Relaxed structures from a DFT study of interstitial H in amorphous InGaZnO4 of low density (5.53 g/cm³)

They can include metastable forms and reference structures, such as a clean host or a free molecule. Learned potentials proposed many of the starting structures, and made any amorphous part.

A periodic cell (Ga24HIn24O96Zn24, charge +1), relaxed in r2SCAN:
169
Lattice="13.0894 0 0 0 13.0894 0 0 0 13.0894" pbc="T T T"
Ga 9.444 2.482 0.044
Ga 4.009 0.805 0.104
O 7.672 2.247 0.087
O 8.012 9.514 0.144
Zn 3.656 4.098 0.227
In 1.173 0.083 0.295
O 9.683 4.322 0.273
O 9.784 6.924 0.253
In 9.721 10.781 0.335
O 11.607 12.002 0.278
In 12.985 10.274 0.489
O 4.687 2.428 0.629
O 1.804 3.58 0.71
Zn 11.504 7.573 0.81
O 4.299 10.418 0.842
O 13.036 6.199 0.963
O 5.366 7.942 1.018
Zn 5.777 11.678 1.055
Ga 6.41 2.094 1.306
O 1.473 8.926 1.33
O 10.43 1.847 1.454
O 11.246 9.457 1.482
Zn 2.624 10.878 1.517
O 3.017 13.072 1.462
Zn 7.266 8.566 1.58
O 0.127 1.119 1.708
O 6.163 0.354 2.038
O 4.181 5.247 1.952
In 9.304 5.694 1.954
O 0.837 11.483 1.988
O 9.263 12.041 1.961
Ga 1.079 2.634 2.134
Ga 5.586 6.43 2.075
O 7.43 6.621 2.123
In 11.183 0.013 2.155
O 6.568 10.417 2.394
Zn 4.768 9.288 2.466
O 12.732 3.684 2.715
O 6.081 3.167 2.818
Ga 11.038 2.882 2.851
Zn 4.092 3.454 2.92
In 12.905 5.722 3.013
O 11.041 6.856 2.956
Ga 8.077 11.257 3.087
Zn 1.632 8.633 3.241
O 2.513 2.344 3.253
O 9.888 4.216 3.333
O 3.131 9.88 3.348
Zn 2.763 0.439 3.394
In 11.146 9.663 3.549
O 9.033 9.788 3.627
O 1.498 6.761 3.713
O 4.887 7.399 3.65
Ga 0.377 11.472 3.746
O 11.66 11.704 3.687
Ga 5.895 0.183 3.805
Zn 3.308 6.148 3.774
O 11.219 1.375 3.916
O 0.272 9.663 4.377
O 4.29 12.706 4.392
O 7.371 12.307 4.488
Ga 6.612 3.203 4.551
O 3.713 4.402 4.649
O 1.662 12.343 4.669
O 8.269 2.481 4.95
Ga 10.953 6.762 4.865
O 7.464 7.758 5.015
O 5.881 1.566 5.148
In 3.5 10.861 5.118
O 12.431 5.698 5.172
Ga 5.679 8.105 5.193
O 10.663 8.537 5.302
Ga 8.81 8.942 5.252
In 9.466 4.019 5.514
O 6.409 4.751 5.454
O 9.431 6.025 5.463
O 5.358 9.888 5.454
Ga 11.295 1.255 5.727
Zn 1.207 6.381 5.835
Zn 2.619 3.389 5.933
In 7.973 0.708 5.959
Ga 4.644 5.313 6.062
O 3.125 6.601 6.069
O 11.085 3.052 6.213
Zn 6.738 10.965 6.211
Ga 0.696 9.627 6.268
O 2.65 1.586 6.414
O 9.901 0.303 6.49
O 2.512 9.629 6.518
In 4.51 0.759 6.557
In 7.593 6.225 6.556
O 8.342 10.061 6.59
O 12.79 1.055 6.732
O 5.551 6.917 6.677
O 0.275 7.916 6.742
In 1.382 12.972 6.727
O 1.3 4.546 6.947
O 13.059 11.161 7.02
O 3.401 12.106 6.963
O 6.447 12.727 7.059
In 12.411 4.181 7.227
O 4.154 4.144 7.38
O 8.601 4.507 7.576
Zn 3.802 7.535 7.623
O 8.502 7.361 8.037
O 11.54 5.9 8.053
Ga 12.197 7.611 8.059
Zn 8.913 9.241 8.259
Zn 9.556 0.235 8.437
In 3.374 10.597 8.358
O 8.012 1.429 8.54
Zn 2.53 4.661 8.491
O 11.065 9.006 8.542
O 4.721 9.053 8.461
In 11.539 11.175 8.469
O 4.946 1.346 8.672
Zn 12.712 1.276 8.686
Ga 6.517 0.37 8.817
O 9.418 11.308 8.778
In 9.628 5.909 8.914
O 1.297 0.207 8.982
Zn 4.878 3.388 9.031
O 12.237 3.09 9.108
Zn 8.055 3.351 9.08
O 2.833 6.531 9.202
O 11.261 0.141 9.29
O 1.705 9.972 9.365
O 3.021 3.224 9.711
O 0.008 7.521 9.73
O 6.441 4.079 9.849
In 3.009 1.171 9.864
Zn 1.874 8.19 9.888
Ga 5.81 8.717 9.909
O 7.638 9.122 10.019
O 3.561 12.083 10.001
O 6.561 12.1 10.006
O 9.573 4.255 10.308
O 5.354 7.006 10.404
O 12.266 10.969 10.452
In 1.205 11.671 10.476
Ga 11.176 3.301 10.6
Zn 13.048 5.856 10.6
In 8.355 11.061 10.568
O 10.228 6.918 10.717
In 11.608 8.858 10.681
Ga 6.2 5.457 11.039
Ga 3.493 6.331 10.988
Ga 5.037 11.707 11.057
O 5.24 9.9 11.219
H 0.308 1.403 11.286
In 11.108 12.938 11.436
O 0.06 0.508 11.546
O 9.936 9.706 11.506
O 10.503 1.943 11.646
O 12.123 4.56 11.59
O 1.639 5.771 11.703
O 7.78 6.107 11.695
O 2.958 8.023 11.701
In 8.577 8.091 11.795
O 2.679 0.971 11.942
O 4.535 5.101 11.908
Ga 9.607 5.496 11.943
O 9.188 12.303 11.942
O 12.683 8.478 12.414
O 1.423 11.28 12.488
O 5.301 12.725 12.545
Zn 4.398 8.947 12.689
Zn 0.447 4.556 12.934
In 1.373 7.442 13.025

A periodic cell (Ga24HIn24O96Zn24, charge +1), relaxed in HSE06:
169
Lattice="13.0894 0 0 0 13.0894 0 0 0 13.0894" pbc="T T T"
Ga 4.006 0.801 0.09
O 7.678 2.23 0.121
Ga 9.44 2.48 0.051
O 8.047 9.489 0.145
Zn 3.679 4.096 0.233
O 9.779 6.91 0.241
In 1.18 0.085 0.284
O 9.66 4.321 0.255
In 9.717 10.784 0.32
O 11.588 11.996 0.275
In 12.971 10.283 0.5
O 4.697 2.415 0.608
O 1.817 3.58 0.707
Zn 11.487 7.571 0.832
O 4.29 10.419 0.848
O 13.054 6.213 0.97
O 5.369 7.946 1.037
Zn 5.759 11.683 1.052
Ga 6.399 2.081 1.317
O 1.457 8.942 1.329
O 10.445 1.852 1.448
O 3.013 13.071 1.447
O 11.247 9.464 1.502
Zn 2.612 10.87 1.518
Zn 7.268 8.556 1.567
O 0.135 1.122 1.683
In 9.297 5.67 1.936
O 6.152 0.346 2.048
O 4.201 5.242 1.962
O 0.828 11.49 1.988
O 9.271 12.034 1.95
In 11.182 0.021 2.14
Ga 1.082 2.634 2.119
Ga 5.591 6.434 2.089
O 7.433 6.6 2.116
O 6.574 10.418 2.379
Zn 4.767 9.298 2.468
O 12.738 3.691 2.7
Ga 11.049 2.886 2.847
O 6.064 3.132 2.841
Zn 4.083 3.464 2.945
O 11.025 6.793 2.914
In 12.92 5.722 3.007
Ga 8.068 11.271 3.068
O 2.507 2.339 3.24
Zn 1.614 8.648 3.243
O 9.867 4.191 3.32
Zn 2.761 0.437 3.385
O 3.129 9.883 3.355
In 11.125 9.719 3.551
O 9.025 9.824 3.642
O 1.505 6.768 3.703
O 4.896 7.395 3.662
Ga 0.378 11.482 3.744
O 11.666 11.732 3.677
Ga 5.886 0.185 3.812
Zn 3.312 6.156 3.792
O 11.229 1.382 3.909
O 0.258 9.684 4.381
O 4.285 12.698 4.389
O 7.37 12.317 4.475
Ga 6.603 3.194 4.568
O 3.7 4.406 4.668
O 1.654 12.35 4.674
Ga 10.939 6.751 4.816
O 8.254 2.488 4.983
O 7.468 7.749 5.019
O 12.438 5.732 5.139
In 3.503 10.861 5.117
O 5.877 1.554 5.161
Ga 5.686 8.099 5.202
O 10.653 8.526 5.241
Ga 8.806 8.939 5.239
In 9.479 4.008 5.506
O 6.399 4.741 5.468
O 9.438 6.006 5.457
O 5.357 9.881 5.457
Ga 11.311 1.268 5.718
Zn 1.202 6.395 5.84
In 7.979 0.695 5.939
Zn 2.614 3.394 5.972
Ga 4.641 5.312 6.071
O 3.13 6.603 6.087
O 11.122 3.075 6.179
Zn 6.741 10.957 6.22
Ga 0.683 9.643 6.268
O 2.663 1.579 6.424
O 9.901 0.343 6.482
In 7.604 6.21 6.546
O 2.494 9.667 6.51
In 4.513 0.751 6.566
O 8.337 10.035 6.588
O 12.793 1.042 6.734
O 5.564 6.908 6.678
In 1.389 12.977 6.724
O 0.275 7.935 6.756
O 1.28 4.549 6.972
O 13.045 11.164 7.035
O 3.407 12.107 6.962
O 6.472 12.731 7.055
In 12.406 4.17 7.264
O 4.146 4.155 7.392
O 8.619 4.505 7.572
Zn 3.832 7.505 7.659
O 8.502 7.333 8.032
O 11.553 5.899 8.064
Ga 12.203 7.611 8.069
Zn 8.915 9.214 8.253
In 3.373 10.6 8.348
Zn 9.567 0.241 8.427
Zn 2.532 4.659 8.507
O 11.063 8.996 8.546
O 4.721 9.065 8.468
In 11.534 11.165 8.478
O 8.021 1.427 8.57
O 4.955 1.331 8.665
Zn 12.708 1.251 8.691
Ga 6.531 0.371 8.814
O 9.427 11.307 8.759
In 9.638 5.903 8.906
O 1.304 0.19 8.989
Zn 4.874 3.368 9.033
O 12.21 3.066 9.106
Zn 8.052 3.357 9.079
O 2.833 6.533 9.224
O 11.259 0.122 9.306
O 1.735 9.976 9.379
O 3.019 3.192 9.703
O 0.001 7.532 9.743
O 6.434 4.091 9.841
In 3.007 1.152 9.864
Zn 1.87 8.194 9.909
Ga 5.812 8.729 9.912
O 7.642 9.126 10.016
O 3.581 12.083 9.987
O 6.58 12.102 10.002
O 9.579 4.264 10.307
O 5.348 7.022 10.404
O 12.278 10.947 10.434
In 8.372 11.06 10.538
In 1.197 11.658 10.471
Ga 11.173 3.304 10.612
Zn 13.045 5.867 10.618
O 10.219 6.912 10.709
In 11.609 8.864 10.684
Ga 6.191 5.47 11.023
Ga 3.49 6.348 11.007
Ga 5.052 11.711 11.042
O 5.254 9.907 11.223
H 0.29 1.406 11.3
In 11.101 12.954 11.444
O 9.938 9.705 11.492
O 0.046 0.513 11.552
O 10.491 1.946 11.648
O 12.154 4.536 11.583
O 1.635 5.804 11.715
O 7.766 6.124 11.684
O 2.955 8.03 11.723
In 8.593 8.092 11.782
O 2.675 0.958 11.932
O 4.535 5.114 11.902
Ga 9.575 5.5 11.933
O 9.197 12.284 11.919
O 12.667 8.494 12.425
O 1.39 11.289 12.481
O 5.293 12.722 12.534
Zn 4.41 8.956 12.692
Zn 0.467 4.573 12.942
In 1.354 7.468 13.027

A periodic cell (Ga24HIn24O96Zn24, charge -1), relaxed in r2SCAN:
169
Lattice="13.0894 0 0 0 13.0894 0 0 0 13.0894" pbc="T T T"
O 9.376 4.212 0.047
Ga 3.991 0.792 0.138
O 7.677 1.897 0.091
In 1.032 0.273 0.204
O 9.894 6.824 0.187
O 8.027 9.469 0.19
Zn 3.771 4.114 0.258
H 12.23 3.562 0.374
In 9.697 10.814 0.372
O 11.535 12.08 0.437
O 4.744 2.403 0.595
In 12.909 10.362 0.579
O 1.955 3.703 0.719
Zn 11.498 7.612 0.915
O 4.256 10.418 0.916
O 13.041 6.245 1.027
O 5.342 7.958 1.069
Zn 5.764 11.642 1.137
Ga 6.416 2.005 1.308
O 2.897 0.026 1.442
O 10.439 1.774 1.367
O 1.411 8.978 1.371
Zn 2.529 10.976 1.404
O 11.158 9.506 1.503
Zn 7.225 8.569 1.615
O 0.17 1.461 1.687
In 9.166 5.524 1.678
Ga 11.819 2.942 1.804
O 4.24 5.226 1.993
O 9.098 12.024 2.019
O 6.07 0.315 2.105
Ga 5.577 6.441 2.115
O 7.429 6.573 2.06
O 0.775 11.573 2.072
Ga 1.451 2.747 2.199
In 10.904 0.011 2.392
Zn 4.693 9.288 2.533
O 6.554 10.352 2.475
O 10.636 4.366 2.619
O 6.22 3.175 2.77
Zn 4.26 3.529 3.033
O 0.067 3.693 2.998
In 12.894 5.738 3.077
O 11.316 7.227 3.125
Ga 8.064 11.148 3.223
O 2.82 2.259 3.279
Zn 1.586 8.668 3.27
Zn 2.794 0.336 3.402
O 3.091 9.894 3.421
In 11.172 9.458 3.626
O 4.907 7.405 3.692
O 1.472 6.809 3.82
O 9.079 9.758 3.806
Ga 0.3 11.49 3.812
O 11.568 11.632 3.772
Ga 5.92 0.172 3.88
Zn 3.29 6.238 3.913
O 11.082 1.491 4.008
O 0.244 9.676 4.442
Ga 6.74 3.207 4.516
In 10.149 3.54 4.465
O 4.32 12.686 4.479
O 7.386 12.303 4.557
O 3.657 4.458 4.695
O 1.635 12.35 4.707
O 8.386 2.49 4.797
O 9.416 5.498 4.939
Ga 10.84 6.643 4.891
O 7.528 7.679 4.923
O 5.967 1.596 5.179
O 12.345 5.604 5.242
Ga 5.766 8.072 5.238
In 3.509 10.827 5.196
O 6.324 4.737 5.34
Ga 8.812 8.867 5.441
O 10.616 8.374 5.489
O 5.385 9.852 5.481
Ga 11.303 1.226 5.823
Zn 1.182 6.382 5.901
In 8.011 0.799 5.988
Zn 2.596 3.424 5.986
Ga 4.657 5.328 6.111
O 3.131 6.631 6.127
Zn 6.708 11.021 6.239
O 10.932 3.025 6.292
In 7.766 5.993 6.274
Ga 0.688 9.631 6.32
O 2.671 1.609 6.411
O 9.89 0.256 6.542
In 4.522 0.78 6.581
O 2.499 9.635 6.62
O 8.265 10.083 6.648
O 5.628 6.887 6.691
O 12.804 1.091 6.813
O 0.265 7.918 6.785
In 1.389 13.004 6.751
O 1.25 4.571 6.975
O 13.055 11.174 7.046
O 3.416 12.111 6.994
O 6.443 12.778 7.081
In 12.315 4.203 7.174
O 4.136 4.168 7.422
O 8.778 7.424 7.538
Zn 3.856 7.598 7.62
O 8.318 4.656 7.758
Ga 12.091 7.639 8.029
O 11.484 5.918 8.06
Zn 8.914 9.236 8.273
Zn 9.55 0.289 8.498
O 7.991 1.461 8.546
Zn 2.481 4.693 8.515
O 4.696 9.112 8.508
O 11.031 9.071 8.543
In 3.329 10.666 8.458
In 11.519 11.226 8.479
O 4.93 1.364 8.702
Ga 6.506 0.391 8.846
Zn 12.795 1.3 8.847
In 9.513 5.975 8.83
O 9.4 11.357 8.789
O 1.357 0.192 8.951
O 12.295 3.144 9.108
Zn 4.841 3.405 9.077
Zn 7.987 3.381 9.151
O 2.803 6.57 9.232
O 11.275 0.163 9.28
O 1.699 10.04 9.513
O 2.979 3.257 9.727
O 13.042 7.576 9.703
In 2.966 1.204 9.915
Zn 1.817 8.212 9.858
Ga 5.81 8.738 9.926
O 6.363 3.99 10.021
O 7.654 9.093 9.963
O 6.588 12.124 10.048
O 3.607 12.123 10.059
O 9.544 4.246 10.197
O 5.341 7.024 10.389
Ga 11.151 3.317 10.525
O 12.207 10.948 10.468
Zn 12.96 5.91 10.579
O 10.138 7.006 10.598
In 8.389 11.062 10.573
In 1.101 11.755 10.593
In 11.581 8.888 10.689
Ga 3.463 6.363 11.006
Ga 6.199 5.488 11.058
Ga 5.069 11.72 11.101
O 5.293 9.904 11.279
O 0.081 0.428 11.432
O 11.787 4.794 11.516
O 9.893 9.709 11.534
In 11.181 12.959 11.481
O 10.479 1.944 11.554
O 1.507 5.798 11.702
O 7.806 6.117 11.656
Ga 9.788 5.455 11.793
O 2.941 8.024 11.76
In 8.582 8.063 11.816
O 4.527 5.182 11.945
O 9.232 12.313 11.947
O 2.698 1.014 11.969
O 12.632 8.545 12.454
O 1.413 11.32 12.62
O 5.29 12.686 12.626
Zn 4.38 8.969 12.73
Ga 9.387 2.356 13.03
Zn 0.42 4.6 13.005
In 1.306 7.503 13.036

A periodic cell (Ga24HIn24O96Zn24, charge -1), relaxed in HSE06:
169
Lattice="13.0894 0 0 0 13.0894 0 0 0 13.0894" pbc="T T T"
O 9.345 4.197 0.008
Ga 3.983 0.789 0.124
O 7.682 1.881 0.13
In 1.035 0.288 0.191
O 9.904 6.795 0.181
O 8.066 9.428 0.196
Zn 3.798 4.115 0.257
H 12.206 3.6 0.361
In 9.694 10.802 0.361
O 11.512 12.065 0.434
O 4.75 2.388 0.574
In 12.895 10.373 0.593
O 1.97 3.712 0.713
Zn 11.491 7.604 0.935
O 4.244 10.425 0.923
O 13.067 6.265 1.043
O 5.335 7.963 1.092
Zn 5.75 11.649 1.137
O 10.457 1.759 1.335
Ga 6.4 1.991 1.319
O 2.888 0.036 1.433
O 1.398 8.996 1.366
Zn 2.511 10.99 1.375
O 11.157 9.504 1.511
O 0.175 1.489 1.649
In 9.127 5.489 1.627
Zn 7.221 8.554 1.606
Ga 11.801 2.957 1.787
O 4.274 5.202 1.968
O 9.092 12.007 2.006
O 6.057 0.305 2.115
Ga 5.569 6.44 2.123
O 7.42 6.545 2.053
O 0.765 11.579 2.075
Ga 1.438 2.766 2.182
In 10.876 0.005 2.379
Zn 4.691 9.301 2.535
O 6.557 10.344 2.464
O 10.557 4.329 2.599
O 6.199 3.14 2.795
Zn 4.242 3.55 3.049
O 0.044 3.724 2.962
In 12.938 5.765 3.089
O 11.354 7.227 3.128
Ga 8.059 11.14 3.213
O 2.794 2.277 3.27
Zn 1.573 8.697 3.266
Zn 2.781 0.351 3.403
O 3.099 9.886 3.442
In 11.165 9.467 3.623
O 4.923 7.389 3.711
O 1.487 6.837 3.835
O 9.079 9.765 3.811
Ga 0.288 11.502 3.81
O 11.559 11.635 3.75
Ga 5.907 0.161 3.886
O 11.066 1.479 3.988
Zn 3.299 6.289 4.02
O 0.228 9.694 4.445
Ga 6.732 3.187 4.53
In 10.129 3.532 4.453
O 7.38 12.294 4.545
O 4.308 12.68 4.477
O 3.67 4.47 4.719
O 1.614 12.363 4.709
O 8.379 2.481 4.808
Ga 10.858 6.64 4.878
O 7.536 7.666 4.936
O 9.446 5.492 4.96
O 5.968 1.574 5.19
O 12.372 5.624 5.242
In 3.512 10.824 5.201
Ga 5.779 8.064 5.251
O 6.342 4.711 5.372
Ga 8.818 8.86 5.433
O 10.615 8.371 5.462
O 5.383 9.84 5.491
Ga 11.311 1.23 5.798
Zn 1.18 6.401 5.933
In 8.013 0.774 5.962
Zn 2.605 3.432 6.021
Ga 4.682 5.312 6.133
O 10.984 3.037 6.24
O 3.141 6.633 6.154
Zn 6.711 11.007 6.247
In 7.792 5.98 6.271
Ga 0.673 9.65 6.319
O 2.689 1.603 6.408
O 9.888 0.287 6.529
In 4.527 0.766 6.589
O 2.477 9.674 6.618
O 8.261 10.057 6.647
O 5.639 6.876 6.697
In 1.397 13.01 6.747
O 12.801 1.065 6.798
O 0.261 7.941 6.804
O 1.246 4.572 7
O 3.419 12.113 6.992
O 13.038 11.176 7.06
O 6.462 12.775 7.077
In 12.316 4.215 7.175
O 4.133 4.178 7.444
O 8.793 7.403 7.536
Zn 3.896 7.56 7.669
O 8.337 4.657 7.755
Ga 12.096 7.646 8.046
O 11.501 5.922 8.068
Zn 8.915 9.213 8.269
Zn 9.559 0.294 8.483
Zn 2.484 4.685 8.54
O 4.692 9.126 8.521
In 3.324 10.672 8.454
In 11.514 11.22 8.484
O 7.998 1.458 8.568
O 11.03 9.068 8.553
O 4.943 1.352 8.69
Ga 6.521 0.39 8.841
Zn 12.781 1.287 8.825
In 9.531 5.966 8.82
O 9.408 11.358 8.772
O 1.359 0.183 8.952
O 12.272 3.133 9.09
Zn 4.839 3.381 9.089
Zn 7.986 3.386 9.147
O 11.274 0.149 9.288
O 2.806 6.576 9.252
O 1.727 10.058 9.543
O 2.977 3.22 9.722
O 13.037 7.589 9.72
In 2.967 1.178 9.908
Zn 1.81 8.224 9.884
Ga 5.812 8.757 9.932
O 6.361 4.012 10.006
O 7.655 9.101 9.961
O 3.647 12.132 10.031
O 6.613 12.13 10.049
O 9.546 4.249 10.184
O 5.342 7.043 10.389
Ga 11.145 3.314 10.516
O 12.205 10.937 10.456
In 8.408 11.061 10.548
Zn 12.951 5.92 10.598
O 10.133 7 10.588
In 1.073 11.754 10.597
In 11.579 8.896 10.695
Ga 6.199 5.503 11.045
Ga 3.469 6.385 11.018
Ga 5.089 11.728 11.087
O 5.304 9.915 11.286
O 0.065 0.412 11.44
O 10.468 1.941 11.54
O 11.77 4.79 11.502
O 9.889 9.702 11.52
In 11.171 12.964 11.484
O 1.494 5.829 11.71
O 7.8 6.13 11.653
Ga 9.795 5.45 11.775
O 2.938 8.029 11.78
In 8.596 8.055 11.804
O 4.528 5.19 11.925
O 9.24 12.289 11.933
O 2.693 0.997 11.955
O 12.622 8.561 12.46
O 1.385 11.334 12.621
O 5.28 12.684 12.618
Zn 4.388 8.981 12.737
Ga 9.38 2.345 13.019
Zn 0.443 4.624 13.027
In 1.291 7.53 13.035

A periodic cell (Ga24HIn24O96Zn24, charge +1), relaxed in r2SCAN:
169
Lattice="13.0894 0 0 0 13.0894 0 0 0 13.0894" pbc="T T T"
In 1.108 0.256 0.065
Ga 4.013 0.83 0.122
O 7.66 2.267 0.107
Ga 9.433 2.451 0.109
O 8.016 9.522 0.146
Zn 3.672 4.113 0.216
O 9.775 6.912 0.241
O 9.708 4.304 0.268
In 9.734 10.785 0.339
O 11.609 11.986 0.32
In 13.006 10.297 0.522
O 4.684 2.448 0.684
O 1.833 3.597 0.753
Zn 11.496 7.587 0.78
O 13.033 6.199 0.924
O 4.283 10.454 0.852
O 5.359 7.97 1.013
Zn 5.79 11.683 1.059
Ga 6.412 2.1 1.337
O 1.48 8.918 1.318
O 2.93 0.045 1.416
Zn 2.599 11.028 1.413
O 11.249 9.446 1.496
O 0.108 1.146 1.627
O 10.382 1.846 1.55
Zn 7.253 8.594 1.584
O 4.187 5.261 1.926
In 9.301 5.674 1.941
Ga 5.594 6.444 2.049
O 0.821 11.466 2.042
O 9.283 12.044 1.975
O 6.17 0.361 2.055
Ga 1.076 2.621 2.145
O 7.437 6.626 2.09
In 11.228 0.019 2.174
O 6.569 10.428 2.393
Zn 4.728 9.312 2.454
O 6.088 3.191 2.831
O 12.737 3.683 2.752
Ga 11.033 2.894 2.914
Zn 4.088 3.445 2.885
O 11.034 6.801 2.928
In 12.932 5.728 2.957
Ga 8.079 11.272 3.086
Zn 1.635 8.666 3.219
O 2.5 2.346 3.283
Zn 2.746 0.421 3.368
O 9.873 4.232 3.387
O 3.129 9.887 3.366
O 4.914 7.388 3.632
In 11.14 9.701 3.551
O 9.024 9.798 3.632
Zn 3.328 6.15 3.723
O 1.507 6.767 3.699
O 11.66 11.726 3.737
Ga 5.885 0.166 3.816
Ga 0.379 11.452 3.782
O 11.293 1.403 3.976
O 0.273 9.642 4.4
O 4.275 12.687 4.364
O 7.362 12.296 4.501
Ga 6.595 3.196 4.565
O 3.766 4.425 4.621
O 1.663 12.344 4.68
Ga 10.924 6.748 4.81
O 8.256 2.45 4.937
O 7.516 7.693 4.994
O 12.435 5.701 5.137
In 3.515 10.835 5.137
O 5.87 1.557 5.155
Ga 5.731 8.088 5.156
Ga 8.814 8.931 5.24
O 10.665 8.52 5.261
O 5.386 9.861 5.433
O 6.45 4.746 5.48
In 9.4 3.99 5.563
O 9.531 5.996 5.642
Ga 11.298 1.245 5.788
Zn 1.277 6.456 5.78
Zn 2.668 3.384 5.867
In 7.956 0.691 5.969
Ga 4.674 5.344 6.05
O 3.176 6.641 6.034
Zn 6.734 10.948 6.235
Ga 0.705 9.618 6.285
O 2.66 1.597 6.381
O 11.014 3.034 6.35
O 9.885 0.279 6.487
In 4.504 0.754 6.561
In 7.604 6.229 6.607
O 2.522 9.605 6.567
O 8.314 9.996 6.603
O 5.579 6.943 6.673
O 0.278 7.893 6.734
In 1.385 12.992 6.694
O 12.788 1.077 6.799
In 12.441 4.332 6.874
O 1.346 4.579 6.851
O 3.42 12.092 6.938
O 13.033 11.146 6.999
O 6.434 12.709 7.073
O 4.168 4.17 7.356
O 8.574 4.476 7.617
Zn 3.8 7.657 7.552
O 11.644 5.825 8.115
O 8.504 7.306 8.12
Ga 12.206 7.585 8.059
Zn 8.896 9.196 8.28
Zn 9.511 0.197 8.433
Zn 2.555 4.746 8.418
In 3.365 10.669 8.415
In 11.5 11.137 8.43
O 7.991 1.417 8.531
O 11.039 8.954 8.513
O 4.721 9.114 8.472
O 4.931 1.36 8.668
Ga 6.492 0.368 8.828
Zn 12.771 1.099 8.799
O 9.388 11.265 8.753
O 1.389 0.134 8.878
In 9.686 5.842 8.906
Zn 4.827 3.389 9.022
Zn 8.027 3.321 9.107
O 2.837 6.583 9.167
O 11.209 0.11 9.262
O 12.424 3.007 9.288
O 1.699 10.024 9.402
O 2.917 3.241 9.622
H 0.179 3.276 9.69
O 0.018 7.559 9.727
In 2.971 1.18 9.857
O 6.406 4.055 9.854
Zn 1.886 8.233 9.871
Ga 5.797 8.74 9.919
O 7.63 9.121 10.033
O 3.604 12.127 10.025
O 6.586 12.12 10.036
O 9.622 4.183 10.312
O 5.353 7.019 10.399
O 12.216 10.902 10.404
In 1.114 11.701 10.513
Zn 13.004 5.924 10.624
In 8.375 11.057 10.574
O 10.27 6.852 10.716
In 11.597 8.85 10.672
Ga 11.182 3.247 10.761
Ga 6.185 5.458 11.015
Ga 3.489 6.357 10.958
Ga 5.058 11.733 11.083
O 5.249 9.921 11.239
O 0.098 0.415 11.305
In 11.198 12.903 11.439
O 9.922 9.667 11.51
O 12.207 4.527 11.58
O 10.508 1.889 11.743
O 1.637 5.795 11.678
O 7.779 6.087 11.67
O 2.963 8.044 11.682
In 8.559 8.081 11.8
O 2.74 1.086 11.928
O 4.514 5.101 11.871
Ga 9.591 5.486 11.943
O 9.25 12.29 11.926
O 12.676 8.499 12.415
O 1.461 11.311 12.541
O 5.312 12.751 12.575
Zn 4.373 8.982 12.695
Zn 0.517 4.557 12.922
In 1.372 7.465 13.001
